Relaxed structures: amorphous SiO2/HfO2 with an oxide layer of 50% Po and 50% Y

Each slab has the added oxide between SiO2 below and HfO2 above. Learned potentials melted, quenched and relaxed it. DFT then relaxed only its middle, for up to 12 steps.

A slab (Hf24O110Po4Si24Y4), relaxed in r2SCAN:
166
Lattice="10.5 0 0 0 10.5 0 0 0 29" pbc="T T F"
O 8.124 0.929 5.05
O 7.974 6.078 5.194
O 0.269 1.223 5.322
O 9.106 3.44 5.25
O 7.489 8.835 5.267
O 5.513 0.102 5.363
Si 9.298 1.867 5.688
Si 7.098 10.354 5.711
O 2.879 0.58 5.862
Si 7.268 7.373 5.947
O 4.642 2.486 5.955
Si 8.251 4.642 5.972
O 5.643 7.14 5.987
O 1.047 9.253 6.126
Si 1.318 0.357 6.242
Si 4.408 0.924 6.246
O 6.774 4.021 6.172
O 4.247 4.987 6.209
O 2.831 7.26 6.306
Si 5.257 3.793 6.641
Si 4.265 6.544 6.629
Si 1.547 7.996 7.033
O 7.22 0.104 7.323
O 9.171 1.807 7.308
O 0.276 7.023 7.315
O 9.016 5.047 7.361
O 8.074 7.434 7.381
O 4.71 0.629 7.836
O 1.049 0.831 7.779
Si 9.333 6.546 7.935
O 5.75 8.758 8.14
O 5.366 3.629 8.254
O 4.401 6.579 8.251
O 2.059 8.61 8.44
Si 6.03 10.327 8.377
Si 10.263 1.562 8.46
O 2.837 3.448 8.813
O 0.184 3.053 8.968
Si 5.223 7.6 9.199
Si 4.332 3.51 9.504
O 9.524 6.541 9.511
O 9.636 0.709 9.662
Si 1.54 3.294 9.774
O 6.395 0.115 9.931
Si 2.44 8.579 9.996
O 3.964 8.047 10.238
O 6.262 7.069 10.257
O 4.732 2.257 10.425
O 4.17 4.756 10.624
O 1.257 7.696 10.638
O 1.732 1.985 10.693
Si 10.152 7.418 10.696
O 9.384 8.841 10.722
O 2.573 10.024 10.716
O 1.539 4.562 10.783
Si 9.484 10.409 11.069
Po 6.566 1.652 11.32
Si 1.843 0.665 11.558
Si 2.897 4.775 11.661
O 0.362 0.131 11.944
O 8.316 0.509 11.972
O 9.9 6.536 12.011
Y 5.256 7.133 12.197
O 2.856 6.196 12.394
O 3.026 3.633 12.782
O 2.644 1.045 12.953
O 5.732 1.129 13.017
O 6.192 8.608 13.42
Si 10.066 7.105 13.511
O 3.594 8.242 13.464
O 5.338 5.447 13.572
Si 2.328 2.53 13.716
O 1.049 7.731 13.696
O 0.738 2.659 13.823
Si 2.537 7.084 13.767
O 8.903 8.103 13.856
Y 4.362 10.131 14.105
O 10.026 5.788 14.495
Po 10.127 0.876 14.603
O 8.729 2.263 14.925
O 7.506 5.175 15.046
Hf 7.32 8.611 15.016
O 2.754 6.228 15.117
O 2.916 2.68 15.211
O 8.468 10.277 15.341
Po 5.537 5.185 15.508
Hf 7.026 1.34 15.587
O 5.946 10.16 15.569
O 2.809 10.459 15.639
Si 8.881 5.655 15.682
O 5.919 2.991 15.904
Po 1.25 4.661 16.004
O 6.034 7.344 16.093
O 0.355 1.287 16.447
O 8.77 7.108 16.384
O 9.668 4.551 16.565
Hf 2.525 1.407 16.834
O 1.244 6.028 17.437
O 7.421 1.351 17.535
O 1.182 3.433 17.719
O 4.333 1.35 17.758
Y 9.423 2.572 17.761
O 4.281 4.026 17.829
O 4.189 9.203 17.915
O 7.64 9.176 17.854
O 7.559 3.91 17.959
O 0.462 8.792 18.037
Hf 5.85 8.02 18.054
Hf 5.8 2.756 18.169
Y 2.501 7.758 18.173
Hf 9.175 7.809 18.295
O 4.492 6.64 18.433
O 2.099 0.795 18.774
O 7.282 6.788 18.857
O 9.482 0.935 19.239
O 9.691 6.17 19.295
Hf 4.141 0.03 19.383
Hf 7.603 0.033 19.401
Hf 0.863 4.878 19.383
Hf 3.993 5.029 19.514
Hf 7.891 5.038 19.526
Hf 0.601 10.195 19.492
O 5.946 1.235 19.662
O 2.297 6.244 19.719
O 9.543 3.728 19.846
O 5.909 4.059 19.924
O 5.904 9.159 19.878
O 2.457 3.725 20.01
O 9.258 9.014 19.978
O 2.445 9.125 19.974
O 0.678 4.983 21.599
O 4.175 4.991 21.596
O 7.674 4.992 21.599
O 0.675 10.233 21.595
O 4.174 10.24 21.592
O 7.675 10.24 21.594
O 0.677 2.457 21.789
O 4.176 2.465 21.792
O 7.679 2.466 21.787
O 0.675 7.707 21.78
O 4.176 7.714 21.794
O 7.674 7.714 21.792
Hf 2.425 3.578 22.081
Hf 5.927 3.583 22.077
Hf 9.429 3.581 22.081
Hf 2.424 8.827 22.073
Hf 5.925 8.831 22.079
Hf 9.426 8.829 22.074
Hf 0.675 0.989 23.18
Hf 4.174 0.992 23.177
Hf 7.676 0.996 23.176
Hf 0.675 6.244 23.178
Hf 4.175 6.242 23.183
Hf 7.675 6.246 23.183
O 2.424 10.197 23.545
O 5.922 10.202 23.548
O 9.424 10.2 23.547
O 2.423 2.139 23.61
O 5.928 2.143 23.602
O 9.426 2.142 23.607
O 2.428 4.95 23.553
O 5.923 4.952 23.551
O 9.426 4.952 23.552
O 2.42 7.392 23.604
O 5.926 7.394 23.611
O 9.429 7.394 23.603

A slab (Hf24O110Po4Si24Y4), relaxed in r2SCAN:
166
Lattice="10.5 0 0 0 10.5 0 0 0 29" pbc="T T F"
O 7.371 4.934 5.114
O 4.651 5.591 5.087
O 2.756 3.813 5.323
O 6.246 7.569 5.301
O 1.428 1.684 5.362
O 9.384 2.866 5.356
O 9.777 0.232 5.626
Si 6.162 5.963 5.604
O 4.251 1.66 5.788
Si 10.389 1.69 5.93
Si 8.045 3.649 5.943
Si 3.29 5.213 5.905
O 2.093 6.323 5.917
O 6.211 10.37 5.927
Si 2.782 2.344 6.011
O 6.855 2.518 5.966
O 8.3 8.687 6.074
Si 6.706 8.83 6.247
O 0.492 8.458 6.264
Si 5.757 1.38 6.402
Si 9.676 9.382 6.51
Si 1.117 7.121 6.956
O 6.214 5.723 7.209
O 8.59 4.231 7.383
O 3.717 4.89 7.435
O 10.267 6.33 7.442
O 10.495 1.789 7.562
O 2.528 2.356 7.629
O 6.161 8.542 7.744
O 5.701 1.542 8.014
O 9.468 9.701 8.081
O 0.676 4.146 8.246
Si 9.78 4.975 8.208
Si 5.046 5.304 8.241
O 2.06 7.514 8.227
Si 1.121 2.605 8.403
O 5.721 4.076 9.01
O 4.893 6.682 9.095
Si 5.687 8.101 9.21
Si 5.389 2.499 9.269
O 9.013 5.431 9.552
Si 2.217 6.683 9.708
Si 9.514 9.631 9.731
O 4.659 9.215 9.821
O 1.206 2.314 9.944
O 3.031 5.232 9.876
O 3.935 2.635 9.986
O 8.194 0.012 10.216
O 9.336 8.047 10.169
O 6.508 2.118 10.335
O 0.781 6.295 10.326
O 6.743 7.831 10.438
O 0.28 10.185 10.508
Si 9.695 6.533 10.572
Si 3.562 4.015 10.828
O 2.813 7.689 10.806
Si 7.522 1.148 11.146
Si 3.879 8.811 11.196
Y 1.197 1.216 11.683
O 4.959 4.327 11.692
Po 7.102 4.492 11.746
O 8.465 2.247 11.85
O 2.564 3.748 12.049
O 9.249 5.918 12.001
O 3.156 10.018 11.983
Si 6.493 7.766 12.06
O 6.505 0.436 12.22
O 4.952 8.245 12.284
O 6.652 6.272 12.638
O 7.483 8.685 12.985
O 0.134 2.645 13.116
Po 0.648 4.661 13.226
O 2.825 1.554 13.296
O 7.001 3.63 13.549
Si 7.117 10.21 13.56
Y 4.053 3.548 13.8
O 8.387 0.56 14.021
Hf 8.762 2.555 14.061
O 1.537 9.475 14.107
Po 3.397 10.365 14.073
O 0.653 6.749 14.405
O 9.602 4.532 14.537
O 4.539 5.326 14.73
O 5.947 10.1 14.665
O 1.97 4.198 14.808
Po 8.691 6.96 14.956
Si 0.851 8.29 15.008
O 9.772 8.701 15.187
O 3.65 2.336 15.599
O 6.866 7.433 15.775
O 8.354 2.533 16.032
O 0.881 2.162 16.092
Si 2.259 2.982 16.093
O 4.41 8.02 16.101
Hf 5.363 6.135 16.207
O 1.72 7.924 16.316
Y 0.867 5.661 16.582
Hf 6.007 9.379 16.691
O 9.231 6.401 16.789
O 5.79 0.848 17.167
O 6.205 4.509 17.206
O 2.308 4.07 17.293
Hf 6.792 2.488 17.417
Hf 9.997 2.204 17.607
O 7.728 9.302 17.551
Hf 3.216 7.912 17.804
O 10.332 0.284 17.962
O 9.999 4.347 17.958
O 4.45 6.259 18.041
O 3.116 1.283 18.318
O 4.721 9.269 18.277
O 8.219 1.721 18.539
O 1.661 6.5 18.542
O 1.907 8.946 18.91
Hf 8.88 5.819 18.974
O 5.537 2.725 19.063
Hf 8.638 10.094 19.105
Hf 5.261 4.712 19.236
O 9.405 7.743 19.175
Hf 4.898 0.658 19.329
O 0.669 2.327 19.261
Hf 1.635 0.529 19.371
Y 1.577 4.26 19.435
O 7.108 5.255 19.812
Hf 0.733 7.75 20.008
O 6.809 10.391 19.994
O 3.519 4.765 20.142
O 10.412 5.538 20.188
O 10.434 9.804 20.236
O 3.373 10.387 20.287
O 1.632 1.212 21.778
O 5.127 1.211 21.772
O 8.636 1.214 21.77
O 1.633 6.461 21.775
O 5.13 6.462 21.775
O 8.633 6.465 21.772
O 1.631 3.939 21.968
O 5.128 3.94 21.964
O 8.629 3.942 21.965
O 1.633 9.188 21.966
O 5.129 9.19 21.971
O 8.632 9.194 21.966
Hf 3.379 5.059 22.26
Hf 6.879 5.059 22.258
Hf 10.38 5.059 22.258
Hf 3.38 10.308 22.264
Hf 6.88 10.307 22.258
Hf 10.383 10.31 22.259
Hf 1.63 2.474 23.36
Hf 5.128 2.473 23.354
Hf 8.63 2.473 23.353
Hf 1.63 7.723 23.358
Hf 5.13 7.723 23.359
Hf 8.631 7.726 23.355
O 3.381 1.185 23.733
O 6.881 1.184 23.723
O 10.38 1.184 23.73
O 3.38 6.434 23.73
O 6.882 6.434 23.727
O 10.381 6.436 23.726
O 3.38 3.626 23.786
O 6.877 3.623 23.779
O 10.378 3.625 23.784
O 3.379 8.875 23.79
O 6.881 8.875 23.783
O 10.381 8.877 23.784

A slab (Hf24O110Po4Si24Y4), relaxed in r2SCAN:
166
Lattice="10.5 0 0 0 10.5 0 0 0 30" pbc="T T F"
O 0.847 8.879 5.399
O 0.932 1.259 5.615
O 0.265 6.257 5.726
O 2.784 7.264 5.742
Si 1.23 7.497 6.17
O 1.045 3.868 6.32
Si 0.783 10.255 6.25
O 8.918 4.305 6.388
O 5.348 8.243 6.352
O 4.71 5.647 6.479
Si 10.377 4.962 6.633
Si 4.135 7.156 6.598
Si 1.398 2.364 6.744
O 9.794 10.191 6.847
O 8.168 1.87 6.97
O 2.973 2.084 7.046
O 4.761 0.127 7.136
O 6.418 3.913 7.166
Si 7.937 3.423 7.343
O 2.071 10.156 7.269
Si 5.804 9.42 7.42
O 7.31 9.97 7.351
Si 8.584 0.428 7.594
Si 3.33 0.616 7.675
Si 5.347 4.935 7.795
O 1.03 7.616 7.799
O 0.608 2.029 8.125
O 10.328 5.417 8.195
O 3.703 7.353 8.157
O 4.253 4.157 8.704
O 5.888 6.121 8.817
O 8.192 3.64 8.917
O 5.713 8.797 8.923
Si 0.256 6.779 8.964
O 9.165 0.664 9.116
Si 4.938 7.411 9.214
O 3.46 0.611 9.283
Si 10.424 1.566 9.507
O 9.457 7.379 9.758
O 1.379 6.633 10.149
Si 4.098 3.677 10.262
O 1.076 0.809 10.357
O 2.702 2.866 10.374
Si 2.68 1.239 10.536
Si 8.643 3.66 10.477
O 9.901 2.636 10.585
O 4.383 7.483 10.708
O 5.232 2.67 10.844
O 9.313 5.05 10.843
Si 9.125 6.603 11.185
O 4.13 4.933 11.272
O 7.532 3.369 11.61
Si 1.308 7.325 11.635
O 7.647 6.79 11.739
O 1.466 8.899 11.759
Si 4.147 6.393 11.893
O 3.052 0.679 11.951
O 8.982 10.444 12.091
Si 6.188 2.622 12.182
O 10.347 6.898 12.237
O 6.666 9.041 12.339
O 2.652 6.756 12.456
Y 0.513 0.344 12.591
O 6.603 1.122 12.579
Si 7.565 10.319 12.797
Si 6.799 7.528 12.943
O 5.3 6.784 12.955
Y 3.34 9.298 13.085
O 5.497 3.302 13.487
O 0.577 2.221 13.967
O 1.805 10.287 14.176
O 7.572 7.439 14.322
O 5.053 9.472 14.367
O 7.9 10.251 14.414
Po 10.434 3.897 14.829
Si 4.816 3.173 15.023
O 2.803 7.99 15.032
O 10.444 8.242 15.043
O 3.774 1.957 15.113
O 8.708 3.199 15.29
O 3.987 4.576 15.39
Y 1.878 1.292 15.746
Si 1.389 8.326 15.807
Po 8.593 8.762 15.863
Y 7.673 1.396 15.983
O 6.018 2.943 16.096
Po 4.521 9.269 16.227
O 9.297 0.013 16.546
O 0.909 3.289 16.482
O 5.031 7.284 16.52
Hf 3.476 5.964 16.65
O 1.483 6.911 16.725
O 1.497 9.727 16.673
O 6.333 10.137 16.742
O 2.217 1.488 18.19
O 2.301 5.092 18.246
O 7.529 1.572 18.273
O 4.719 5.432 18.263
O 7.389 5.236 18.416
O 4.957 1.425 18.548
Po 6.226 3.313 18.535
O 10.233 5.057 18.539
O 10.189 8.448 18.455
O 7.47 8.516 18.452
O 10.274 1.579 18.554
Hf 0.933 3.3 18.663
O 2.201 8.481 18.679
O 4.952 8.674 18.659
Hf 1.004 10.235 18.703
Hf 0.983 6.792 18.828
Hf 6.243 6.899 18.833
Hf 6.273 10.308 18.869
Hf 3.537 1.546 19.954
Hf 8.902 1.575 19.996
Hf 3.561 5.067 19.996
Hf 8.81 5.096 19.996
Hf 8.863 8.546 20.005
O 2.413 3.306 20.078
O 7.696 3.301 20.106
Hf 3.558 8.578 20.108
O 2.418 10.377 20.21
O 7.74 10.355 20.232
O 2.411 6.693 20.321
O 7.67 6.837 20.317
O 10.209 3.323 20.441
O 4.948 3.411 20.363
O 10.239 10.254 20.415
O 4.975 6.782 20.461
O 10.191 6.815 20.475
O 4.952 10.329 20.525
O 3.822 1.572 22.134
O 9.069 1.571 22.13
O 3.817 5.064 22.136
O 9.066 5.064 22.138
O 3.82 8.563 22.137
O 9.068 8.561 22.136
O 1.094 1.567 22.331
O 6.346 1.565 22.326
O 1.092 5.066 22.339
O 6.343 5.064 22.333
O 1.094 8.563 22.334
O 6.344 8.564 22.331
Hf 5.228 3.315 22.619
Hf 10.479 3.315 22.623
Hf 5.229 6.813 22.62
Hf 10.479 6.815 22.626
Hf 5.232 10.316 22.62
Hf 10.482 10.315 22.617
Hf 2.566 1.566 23.718
Hf 7.816 1.566 23.715
Hf 2.565 5.064 23.723
Hf 7.814 5.064 23.721
Hf 2.565 8.563 23.721
Hf 7.814 8.563 23.719
O 1.417 3.313 24.15
O 3.857 3.315 24.092
O 6.667 3.314 24.144
O 9.108 3.314 24.095
O 3.857 6.814 24.091
O 6.666 6.815 24.146
O 9.106 6.815 24.096
O 1.419 10.316 24.144
O 3.859 10.317 24.09
O 6.669 10.317 24.144
O 9.108 10.318 24.084
O 1.416 6.817 24.154
